Relaxed crystal structures

NbO2F (R-3m), relaxed in r2SCAN:
{"group": "R-3m", "cell": {"a": 6.531, "c": 11.582}, "sites": [["Nb", "6c", 0, 0, 0.1652], ["O", "3a", 0, 0, 0], ["O", "9d", 0.5, 0, 0.5], ["F", "6c", 0, 0, 0.3315]]}

NbO2F (R3), relaxed in r2SCAN:
{"group": "R3", "cell": {"a": 8.877, "c": 9.687}, "sites": [["Nb", "9b", 0.1893, 0.2735, 0.037], ["O", "9b", 0.1886, 0.0469, 0.0147], ["O", "9b", 0.3006, 0.2924, 0.2115], ["F", "9b", 0.1666, 0.4699, 0.0755]]}

NbO2F (Imma), relaxed in r2SCAN:
{"group": "Imma", "cell": {"a": 5.631, "b": 7.661, "c": 5.643}, "sites": [["Nb", "4e", 0, 0.25, 0.0291], ["O", "4a", 0, 0, 0], ["O", "4c", 0.25, 0.25, 0.25], ["F", "4d", 0.25, 0.25, 0.75]]}

NbO2F (C2/c), relaxed in r2SCAN:
{"group": "C2/c", "cell": {"a": 5.103, "b": 9.149, "c": 10.2, "beta": 113.98}, "sites": [["Nb", "4c", 0.25, 0.25, 0], ["Nb", "4e", 0, 0.0502, 0.25], ["O", "8f", 0.1708, 0.1185, 0.1267], ["O", "8f", 0.2547, 0.4142, 0.1264], ["F", "8f", 0.6646, 0.218, 0.1118]]}

NbO2F (Im-3), relaxed in r2SCAN:
{"group": "Im-3", "cell": {"a": 9.804}, "sites": [["Nb", "12e", 0.1787, 0, 0.5], ["F", "12d", 0.3742, 0, 0], ["O", "24g", 0, 0.3583, 0.3011]]}

NbO2F (Cc), relaxed in r2SCAN:
{"group": "Cc", "cell": {"a": 11.161, "b": 6.549, "c": 8.2, "beta": 113.16}, "sites": [["Nb", "4a", 0.1681, 0.2169, 0.7525], ["Nb", "4a", 0.8287, 0.7885, 0.2475], ["O", "4a", 0.2747, 0.2505, -0.0027], ["O", "4a", 0.0083, 0.7692, 0.2661], ["O", "4a", 0.2183, 0.4806, 0.709], ["O", "4a", 0.7566, 0.5489, 0.2778], ["F", "4a", 0.1108, 0.1614, 0.5033], ["F", "4a", 0.9045, 0.8552, 0.4968]]}

NbO2F (Cmcm), relaxed in r2SCAN:
{"group": "Cmcm", "cell": {"a": 5.948, "b": 9.859, "c": 9.494}, "sites": [["Nb", "8f", 0, 0.3274, 0.0923], ["O", "4b", 0, 0.5, 0], ["O", "8d", 0.25, 0.25, 0], ["O", "4c", 0, 0.2055, 0.25], ["F", "8g", 0.2052, 0.4206, 0.25]]}

NbO2F (P4mm), relaxed in r2SCAN:
{"group": "P4mm", "cell": {"a": 8.733, "c": 3.869}, "sites": [["Nb", "4e", 0.3044, 0, 0.05], ["O", "4d", 0.1672, 0.1672, 0.0149], ["O", "4e", 0.3267, 0, 0.515], ["F", "4f", 0.1397, 0.5, 0.0117]]}

NbO2F (R3m), relaxed in r2SCAN:
{"group": "R3m", "cell": {"a": 5.819, "c": 22.741}, "sites": [["Nb", "3a", 0, 0, 0.0346], ["Nb", "3a", 0, 0, 0.1741], ["Nb", "3a", 0, 0, 0.2899], ["O", "9b", 0.1653, 0.8347, -0.0013], ["O", "9b", 0.143, 0.857, 0.2255], ["F", "9b", 0.8596, 0.1404, 0.1026]]}

NbO2F (I-4), relaxed in r2SCAN:
{"group": "I-4", "cell": {"a": 7.874, "c": 7.712}, "sites": [["Nb", "8g", 0.231, 0.2428, -0.0211], ["O", "8g", 0.9978, 0.2555, 0.0253], ["O", "8g", 0.2758, 0.2272, 0.247], ["F", "8g", 0.2608, 0.5, 0.0264]]}

NbO2F (P42/m), relaxed in r2SCAN:
{"group": "P4_2/m", "cell": {"a": 5.256, "c": 9.886}, "sites": [["Nb", "2c", 0, 0.5, 0], ["Nb", "2e", 0, 0, 0.25], ["O", "8k", 0.8829, 0.2627, 0.1429], ["F", "4j", 0.3127, 0.3196, 0]]}
